Relaxed point defects in CdGa4P4S (R3m)

Each is one defect in a periodic cell, named by the atoms that it adds and removes. Nearby atoms may have rearranged, and its site needn't be the most stable one. Unless it was free, the lattice is the bulk crystal's, which may come from another functional.

As in place of one Cd atom (AsCd6Ga28P28S7, charge -1), relaxed in HSE06:
70
Lattice="-7.77 -6.729 0 1.9425 -10.0935 0 0 -2.243 16.1515" pbc="T T T"
Cd -4.081 -6.811 0.034
Cd -5.88 -9.716 0.069
As -7.224 -7.052 0.179
P 0.007 -6.755 2.436
P -3.879 -13.471 2.482
P -5.811 -10.116 2.546
P -1.922 -10.106 2.455
P -3.875 -6.755 2.535
P -1.941 -3.392 2.485
P -5.751 -16.882 2.566
Ga -5.82 -14.596 3.236
Ga 0.013 -11.24 3.241
Ga -1.912 -7.874 3.248
Ga 0.017 -4.526 3.244
Ga -3.855 -11.237 3.252
Ga -3.874 -4.511 3.26
Ga -5.781 -7.897 3.361
P -5.83 -14.582 5.622
P -3.882 -11.219 5.634
P 0.001 -11.226 5.625
P -1.939 -7.861 5.632
P -3.895 -4.487 5.638
P -0.009 -4.495 5.629
P -5.812 -7.864 5.712
Ga -3.885 -15.701 6.411
Ga -5.826 -12.341 6.399
Ga -1.941 -12.341 6.4
Ga -3.865 -8.988 6.427
Ga 0.008 -8.982 6.39
Ga -1.944 -5.618 6.394
Ga 0.002 -2.258 6.413
P -3.905 -15.684 8.777
P -5.853 -12.322 8.778
P -1.972 -12.323 8.765
P -3.906 -8.964 8.787
P -0.017 -8.964 8.758
P -1.965 -5.597 8.763
P -0.028 -2.232 8.786
Ga -5.842 -16.804 9.549
Ga -3.905 -13.448 9.549
Ga -1.957 -10.082 9.531
Ga -3.896 -6.717 9.544
Ga -0.022 -6.728 9.542
Ga -1.972 -3.355 9.537
Ga -5.849 -10.084 9.564
P -5.888 -16.778 11.908
P -3.929 -13.434 11.914
P -0.062 -13.41 11.888
P -5.88 -10.068 11.941
P -1.997 -10.055 11.88
P -3.923 -6.702 11.909
P -0.051 -6.709 11.909
Ga -0.078 -4.459 12.64
Ga -1.974 -14.556 12.665
Ga -5.867 -14.544 12.703
Ga -3.909 -11.193 12.657
Ga -0.072 -11.165 12.672
Ga -5.882 -7.806 12.652
Ga -1.985 -7.835 12.687
S 0.167 -11.257 14.886
S -3.814 -11.246 14.934
S -5.795 -7.668 14.921
S -0.204 -4.573 14.903
S -1.994 -14.547 14.958
S -5.918 -14.366 14.985
S -2.029 -7.953 14.972
Cd 0.017 -9.043 16.045
Cd -4.024 -15.536 16.129
Cd -1.76 -12.274 16.081
Cd -2.087 -5.727 16.132

As in place of one Cd atom (AsCd6Ga28P28S7, charge -2, atomic moments summing to 0.5 μB), relaxed in HSE06:
70
Lattice="-7.77 -6.729 0 1.9425 -10.0935 0 0 -2.243 16.1515" pbc="T T T"
Cd -4.237 -6.741 0.009
Cd -6.013 -9.556 0.069
As -7.313 -6.888 0.639
P -3.884 -13.495 2.439
P -1.921 -10.117 2.442
P 0.015 -6.761 2.426
P -1.934 -3.397 2.439
P -5.808 -10.119 2.527
P -3.876 -6.763 2.518
P -5.775 -16.887 2.874
Ga -3.857 -11.259 3.216
Ga -1.908 -7.879 3.227
Ga -3.87 -4.514 3.229
Ga 0.019 -4.525 3.226
Ga -5.818 -14.571 3.288
Ga -0.028 -11.281 3.289
Ga -5.741 -7.928 3.41
P -3.876 -11.231 5.615
P -1.927 -7.868 5.614
P -3.885 -4.491 5.618
P 0.006 -4.497 5.614
P -5.821 -14.565 5.664
P -0.02 -11.254 5.663
P -5.777 -7.884 5.757
Ga -3.869 -15.704 6.413
Ga -1.957 -12.359 6.424
Ga -5.815 -12.333 6.417
Ga -3.83 -9.01 6.44
Ga 0.011 -8.994 6.382
Ga -1.929 -5.62 6.369
Ga 0.01 -2.265 6.415
P -0.014 -8.982 8.741
P -1.936 -5.594 8.73
P -3.886 -15.688 8.775
P -5.84 -12.328 8.781
P -1.976 -12.334 8.78
P -3.874 -8.975 8.788
P -0.013 -2.239 8.781
Ga -5.834 -16.806 9.538
Ga -0.01 -6.75 9.522
Ga -3.859 -6.714 9.515
Ga -1.963 -3.358 9.53
Ga -3.899 -13.458 9.575
Ga -5.826 -10.091 9.554
Ga -1.941 -10.094 9.563
P -5.862 -16.789 11.884
P -3.915 -13.448 11.934
P -0.037 -13.431 11.867
P -5.856 -10.083 11.898
P -1.969 -10.083 11.909
P -0.027 -6.756 11.875
P -3.866 -6.699 11.86
Ga -5.82 -7.805 12.572
Ga -0.049 -4.512 12.589
Ga -5.852 -14.566 12.723
Ga -1.947 -14.567 12.668
Ga -3.906 -11.198 12.679
Ga -0.026 -11.196 12.689
Ga -1.964 -7.851 12.699
S -5.913 -7.738 14.778
S -0.19 -4.384 14.796
S 0.19 -11.279 14.908
S -2.006 -14.572 14.957
S -5.918 -14.328 14.998
S -3.853 -11.22 14.959
S -2.057 -7.94 14.984
Cd 0.019 -9.046 16.018
Cd -1.947 -5.645 16.044
Cd -4.053 -15.676 16.053
Cd -1.782 -12.28 16.052

As in place of one Cd atom (AsCd6Ga28P28S7, charge -3), relaxed in HSE06:
70
Lattice="-7.77 -6.729 0 1.9425 -10.0935 0 0 -2.243 16.1515" pbc="T T T"
Cd -6.1 -9.417 0.104
Cd -4.444 -6.714 0.106
As -7.241 -6.771 0.697
P -3.865 -13.49 2.445
P -1.906 -10.117 2.445
P 0.047 -6.762 2.428
P -1.916 -3.393 2.424
P -5.793 -10.112 2.528
P -3.822 -6.768 2.562
P -5.75 -16.879 2.902
Ga -3.842 -11.258 3.214
Ga -1.867 -7.881 3.241
Ga -3.85 -4.509 3.224
Ga 0.035 -4.521 3.215
Ga -5.786 -14.577 3.294
Ga 0.002 -11.275 3.277
Ga -5.715 -7.918 3.411
P -3.872 -11.232 5.617
P -1.912 -7.874 5.625
P -3.877 -4.487 5.617
P 0.013 -4.494 5.608
P -5.816 -14.561 5.672
P -0.02 -11.259 5.661
P -5.77 -7.884 5.764
Ga -3.862 -15.701 6.411
Ga -1.953 -12.358 6.429
Ga -5.812 -12.336 6.418
Ga -3.82 -9.012 6.441
Ga 0.019 -9.002 6.381
Ga -1.919 -5.62 6.361
Ga 0.011 -2.264 6.412
P -0.025 -8.991 8.729
P -1.924 -5.588 8.718
P -3.885 -15.684 8.775
P -5.842 -12.333 8.776
P -1.984 -12.336 8.786
P -3.867 -8.975 8.787
P -0.015 -2.241 8.777
Ga -5.845 -16.803 9.521
Ga -5.823 -10.097 9.539
Ga -0.01 -6.764 9.514
Ga -3.846 -6.706 9.495
Ga -1.969 -3.356 9.532
Ga -3.906 -13.458 9.59
Ga -1.945 -10.099 9.579
P -3.85 -6.694 11.827
P -5.872 -16.79 11.853
P -3.923 -13.453 11.947
P -0.044 -13.442 11.864
P -5.859 -10.102 11.863
P -1.97 -10.094 11.923
P -0.034 -6.787 11.86
Ga -5.814 -7.807 12.469
Ga -0.052 -4.546 12.558
Ga -5.858 -14.581 12.742
Ga -1.954 -14.575 12.685
Ga -3.917 -11.199 12.7
Ga -0.017 -11.209 12.703
Ga -1.975 -7.86 12.724
S -5.963 -7.754 14.644
S -0.223 -4.331 14.741
S 0.166 -11.27 14.925
S -2.069 -14.595 14.97
S -5.933 -14.312 15.008
S -3.888 -11.179 14.973
S -2.133 -7.936 15.001
Cd -1.828 -12.287 16.039
Cd -0.026 -9.017 16.006
Cd -1.941 -5.612 16.016
Cd -4.144 -15.798 16.063

As in place of one Cd atom (AsCd6Ga28P28S7, charge +3), relaxed in HSE06:
70
Lattice="-7.77 -6.729 0 1.9425 -10.0935 0 0 -2.243 16.1515" pbc="T T T"
Cd -3.945 -13.379 0.044
Cd -1.995 -10.189 0.044
Cd -5.712 -10.09 0.039
Cd -3.81 -6.774 0.061
Cd 0.007 -6.646 0.055
Cd -2.026 -3.405 0.06
P -5.838 -16.82 2.365
P -3.869 -13.444 2.514
P -5.842 -10.124 2.51
P -1.982 -10.075 2.513
P -3.872 -6.712 2.524
P -0.034 -6.716 2.52
P -1.952 -3.385 2.525
Ga -5.829 -14.491 3.235
Ga -0.086 -11.253 3.236
Ga -5.752 -7.904 3.236
Ga -3.891 -11.218 3.309
Ga -1.943 -7.852 3.311
Ga -3.887 -4.488 3.313
Ga -0.007 -4.488 3.312
P -5.835 -14.607 5.61
P 0.023 -11.188 5.612
P -5.86 -7.832 5.611
P -3.894 -11.211 5.658
P -1.956 -7.845 5.663
P -3.888 -4.477 5.665
P -0.011 -4.49 5.664
Ga -3.88 -15.699 6.396
Ga -5.827 -12.35 6.386
Ga -1.93 -12.323 6.384
Ga -3.895 -8.969 6.393
Ga -0.006 -8.962 6.404
Ga -1.947 -5.611 6.423
Ga 0.002 -2.248 6.393
P -3.887 -15.702 8.773
P -5.831 -12.353 8.765
P -1.931 -12.323 8.765
P -3.888 -8.97 8.779
P 0 -8.959 8.788
P -1.957 -5.615 8.802
P -0.001 -2.238 8.771
Ga -5.822 -16.821 9.503
Ga -3.869 -13.458 9.5
Ga -5.82 -10.108 9.483
Ga -1.926 -10.096 9.525
Ga -3.898 -6.743 9.539
Ga 0.003 -6.716 9.539
Ga -1.938 -3.369 9.5
P -5.828 -16.792 11.912
P -3.88 -13.455 11.89
P -5.8 -10.116 11.899
P -1.919 -10.093 11.945
P -1.968 -3.38 11.911
P -3.903 -6.75 11.958
P -0.007 -6.709 11.956
Ga -5.811 -14.548 12.65
Ga -3.846 -11.238 12.647
Ga 0.047 -11.243 12.564
Ga -5.864 -7.886 12.557
Ga 0.008 -4.443 12.564
Ga -1.967 -14.599 12.653
Ga -1.935 -7.856 12.666
S -1.97 -14.632 14.96
S -5.858 -14.537 14.958
S -3.823 -11.196 14.957
S -1.942 -7.849 14.976
S 0.181 -11.328 15.113
S -6.023 -7.971 15.109
S 0.001 -4.269 15.112
As -0.003 -2.247 16.046
